Relaxed surfaces of LiBiSe2 (I41/amd)

Miller indices refer to the conventional cell with roughly a = 5.7 Å, c = 11.5 Å. A slab's termination, or an adsorbate's site, needn't be the most stable one. Unless it was free, the lattice is the bulk crystal's, which may come from another functional.

A (100) slab (8 Bi, 8 Li and 16 Se atoms), relaxed in r2SCAN+rVV10:
32
Lattice="5.7673 0 0 0 11.5737 0 0 0 23.111" pbc="T T F"
Se 2.884 5.75 7.172
Se 0 8.717 7.172
Se 2.884 0.077 7.27
Se 0 2.817 7.27
Bi 0 5.828 7.271
Bi 2.884 8.639 7.271
Li 0 0.023 7.567
Li 2.884 2.87 7.567
Se 0 5.847 9.935
Se 2.884 8.621 9.935
Bi 2.884 0.021 9.951
Bi 0 2.873 9.951
Li 2.884 5.805 9.982
Li 0 8.662 9.982
Se 2.884 2.906 10.267
Se 0 11.561 10.267
Se 2.884 5.774 12.844
Se 0 8.693 12.844
Li 0 0.018 13.128
Li 2.884 2.875 13.128
Se 2.884 0.06 13.176
Se 0 2.834 13.176
Bi 0 5.807 13.16
Bi 2.884 8.66 13.16
Li 2.884 5.81 15.544
Li 0 8.657 15.544
Bi 2.884 0.041 15.839
Bi 0 2.852 15.839
Se 0 5.864 15.841
Se 2.884 8.603 15.841
Se 2.884 2.93 15.939
Se 0 11.537 15.939

A (101) slab (6 Bi, 6 Li and 12 Se atoms), relaxed in r2SCAN+rVV10:
24
Lattice="5.7673 0 0 -2.8837 6.4655 0 0 0 28.6854" pbc="T T F"
Se 0 2.631 7.214
Li 2.884 2.75 7.697
Se 2.884 5.262 8.322
Bi 0 5.101 8.595
Bi 0 1.337 9.598
Se 2.884 1.387 9.895
Se 0 4.016 11.036
Li 2.884 3.876 11.136
Li 2.884 0.033 12.338
Se 2.884 6.437 12.42
Se 2.884 2.609 13.636
Bi 0 2.58 13.84
Bi 2.884 5.224 14.845
Se 0 5.195 15.049
Li 2.884 1.306 16.347
Se 0 1.367 16.265
Li 0 3.928 17.549
Se 2.884 3.788 17.649
Se 0 6.417 18.791
Bi 0 0.002 19.087
Bi 2.884 2.703 20.091
Se 0 2.542 20.363
Li 0 5.054 20.988
Se 2.884 5.173 21.472

A (112) slab (8 Bi, 8 Li and 16 Se atoms), relaxed in r2SCAN+rVV10 with the first 12 atoms held:
32
Lattice="7.0794 0 0 0 8.1562 0 0 0 27.833" pbc="T T F"
Li 2.381 0 12.25
Li 5.921 2.039 12.25
Bi 2.381 4.078 12.25
Bi 5.921 6.117 12.25
Se 4.719 0 13.897
Se 1.179 2.039 13.897
Se 4.774 4.078 13.936
Se 1.234 6.117 13.936
Bi 0.032 0 15.583
Bi 3.572 2.039 15.583
Li 0.032 4.078 15.583
Li 3.572 6.117 15.583
Se 5.688 2.216 7.362
Se 2.149 7.979 7.362
Bi 4.499 0.171 8.739
Bi 0.959 1.868 8.739
Li 4.858 3.713 9.402
Li 1.318 6.483 9.402
Se 0.097 4.313 10.47
Se 3.636 5.882 10.47
Se 0.09 0.212 10.704
Se 3.63 1.828 10.704
Se 2.323 4.29 17.129
Se 5.862 5.906 17.129
Se 2.316 0.235 17.363
Se 5.856 1.804 17.363
Li 1.095 2.404 18.431
Li 4.634 7.791 18.431
Bi 4.994 4.249 19.094
Bi 1.454 5.946 19.094
Se 0.264 3.901 20.471
Se 3.804 6.294 20.471

A (102) slab (12 Bi, 12 Li and 24 Se atoms), relaxed in r2SCAN+rVV10:
48
Lattice="5.7673 0 0 0 16.3401 0 0 0 26.7627" pbc="T T F"
Se 2.884 4.085 7.222
Se 2.884 8.198 7.177
Bi 0 3.961 7.468
Li 0 8.219 7.599
Bi 2.884 6.214 9.02
Se 0 6.087 9.161
Se 0 2.151 9.315
Se 0 10.118 9.322
Bi 2.884 10.127 9.302
Se 0 14.312 9.26
Li 2.884 2.286 9.399
Li 2.884 14.302 9.76
Se 2.884 0.155 11.122
Bi 0 12.384 11.158
Se 2.884 8.322 11.271
Li 0 3.947 11.421
Se 2.884 4.099 11.387
Se 2.884 12.299 11.399
Bi 0 16.264 11.358
Li 0 8.345 11.487
Se 0 6.205 13.233
Bi 2.884 2.13 13.27
Li 2.884 10.355 13.294
Se 0 14.371 13.323
Se 0 10.208 13.44
Se 0 2.034 13.53
Bi 2.884 6.109 13.493
Li 2.884 14.224 13.468
Li 0 4.292 15.341
Li 0 16.234 15.276
Se 2.884 4.14 15.376
Bi 0 8.315 15.404
Se 2.884 12.281 15.364
Se 2.884 16.258 15.491
Se 2.884 8.085 15.641
Bi 0 12.195 15.605
Li 2.884 10.278 17.002
Li 2.884 5.954 17.364
Se 0 6.088 17.448
Se 0 14.461 17.441
Se 0 10.267 17.502
Bi 2.884 14.453 17.46
Se 0 2.152 17.602
Bi 2.884 2.025 17.743
Li 0 0.02 19.164
Bi 0 4.278 19.295
Se 2.884 4.154 19.541
Se 2.884 0.041 19.585
